Relaxed crystal structures

RbScCr2O8 (P-3m1), relaxed in r2SCAN:
{"group": "P-3m1", "cell": {"a": 5.568, "c": 7.641}, "sites": [["Rb", "1a", 0, 0, 0], ["Sc", "1b", 0, 0, 0.5], ["Cr", "2d", "1/3", "2/3", 0.2644], ["O", "2d", "1/3", "2/3", 0.0555], ["O", "6i", 0.1713, 0.8287, 0.3342]]}

RbScTa2O7 (I-4m2), relaxed in r2SCAN:
{"group": "I-4m2", "cell": {"a": 3.984, "c": 18.114}, "sites": [["Sc", "2a", 0, 0, 0], ["Rb", "2d", 0, 0.5, 0.75], ["Ta", "4f", 0, 0.5, 0.1376], ["O", "2c", 0, 0.5, 0.25], ["O", "4f", 0, 0.5, 0.03], ["O", "4e", 0, 0, 0.1248], ["O", "4e", 0, 0, 0.3569]]}

Li3ScO3 (Cm), relaxed in r2SCAN:
{"group": "Cm", "cell": {"a": 5.365, "b": 9.484, "c": 5.15, "beta": 92.14}, "sites": [["Li", "2a", 0, 0, 0], ["Li", "2a", 0.3705, 0, 0.5756], ["Li", "4b", 0.028, 0.3536, 0.997], ["Li", "4b", 0.1878, 0.1633, 0.2297], ["Sc", "4b", 0.3507, 0.3368, 0.599], ["O", "2a", 0.0255, 0, 0.3785], ["O", "2a", 0.6943, 0, 0.8137], ["O", "4b", 0.016, 0.3169, 0.3732], ["O", "4b", 0.174, 0.1777, 0.8536]]}

ScSbO4 (I-4m2), relaxed in r2SCAN:
{"group": "I-4m2", "cell": {"a": 3.919, "c": 10.389}, "sites": [["Sc", "2a", 0, 0, 0], ["Sb", "2c", 0, 0.5, 0.25], ["O", "4e", 0, 0, 0.2131], ["O", "4f", 0, 0.5, 0.0619]]}

RbScOsO6 (P312), relaxed in r2SCAN:
{"group": "P312", "cell": {"a": 5.337, "c": 6.15}, "sites": [["Rb", "1a", 0, 0, 0], ["Sc", "1d", "1/3", "2/3", 0.5], ["Os", "1f", "2/3", "1/3", 0.5], ["O", "6l", 0.4089, 0.0332, 0.3249]]}

Rb2ScReO6 (P-31c), relaxed in r2SCAN:
{"group": "P-31c", "cell": {"a": 5.48, "c": 12.465}, "sites": [["Re", "2a", 0, 0, 0.25], ["Sc", "2c", "1/3", "2/3", 0.25], ["Rb", "4f", "1/3", "2/3", 0.5488], ["O", "12i", 0.226, 0.3053, 0.3411]]}
